Relaxed surfaces of Na2MgH4S2O8 (P-1)

Miller indices refer to the conventional cell with roughly a = 5.2 Å, b = 6.0 Å, c = 7.6 Å, alpha = 100.2°, beta = 109.4°, gamma = 106.9°. A slab's termination, or an adsorbate's site, needn't be the most stable one. Unless it was free, the lattice is the bulk crystal's, which may come from another functional.

A (001) slab (8 H, 2 Mg, 4 Na, 16 O and 4 S atoms), relaxed in r2SCAN+rVV10:
34
Lattice="5.1636 0 0 -1.6283 5.5518 0 0 0 26.5972" pbc="T T F"
H 1.291 2.571 7.4
O 3.373 5.497 7.633
H 0.687 1.214 7.954
O 1.288 2.002 8.176
S 3.699 4.226 8.406
Na 3.156 0.692 8.837
O -0.108 4.52 9.086
O 2.699 4.248 9.592
Mg 1.065 3.064 10.006
O 4.606 1.873 10.425
O 2.255 1.595 10.903
Na -1.01 5.431 11.168
S 3.593 1.926 11.59
O 0.817 4.087 11.798
H 1.415 4.86 11.977
O 3.932 0.655 12.384
H 0.84 3.538 12.619
H 3.965 0.121 13.979
O 0.873 3.004 14.213
H 1.762 4.351 14.62
O 2.36 5.124 14.799
S 1.212 1.733 15.007
Na -0.977 3.779 15.429
O 2.55 2.064 15.694
O 0.199 1.786 16.172
Mg 3.74 0.595 16.591
O 0.477 4.963 17.005
O 3.285 4.691 17.511
Na 1.65 2.967 17.761
S -0.522 4.984 18.192
O 3.517 1.657 18.421
H 4.118 2.445 18.643
O -0.196 3.714 18.964
H 3.514 1.088 19.197

A (011) slab (12 H, 3 Mg, 6 Na, 24 O and 6 S atoms), relaxed in r2SCAN+rVV10:
51
Lattice="5.1636 0 0 0.8481 10.3786 0 0 0 24.8106" pbc="T T F"
O 5.544 10.033 7.293
H 5.622 9.086 7.5
Na 3.165 1.202 7.754
H 0.213 0.078 7.855
S 1.008 6.136 8.344
O 2.004 3.119 8.416
O 4.766 2.671 8.557
O 0.705 7.618 8.56
O 1.235 0.932 9.033
Mg 3.564 4.244 9.035
O 2.379 5.934 9.042
S 0.938 2.417 9.279
O 5.175 5.449 9.32
H 1.558 8.458 9.716
Na 3.985 7.507 9.95
H 2.119 9.895 10.018
O 2.139 8.963 10.346
O 3.265 3.94 11.014
H 3.282 2.989 11.29
Na 1.453 5.416 11.272
H 3.868 4.433 11.636
S 3.697 0.082 11.917
O 5.44 7.428 11.957
O 3.342 1.568 12.107
O 3.095 6.888 12.148
Mg 1.907 8.595 12.405
O 4.788 5.243 12.704
O 5.883 10.301 12.662
S 4.432 6.729 12.893
O 3.537 9.761 12.854
H 4.262 2.377 13.174
Na 1.513 1.395 13.538
H 4.847 3.821 13.521
O 4.865 2.871 13.797
O 1.675 8.226 14.464
H 1.695 7.294 14.793
Na 4.993 9.682 14.861
H 2.256 8.731 15.095
O 2.955 1.362 15.491
S 2.028 4.393 15.531
O 0.587 0.876 15.769
Mg 4.566 2.567 15.776
O 1.731 5.879 15.777
O 3.364 4.14 16.254
O 3.109 9.571 16.251
O 0.962 3.691 16.394
S 1.958 0.675 16.466
H 2.753 6.732 16.956
Na 4.965 5.608 17.057
H 3.355 8.103 17.31
O 3.434 7.156 17.517
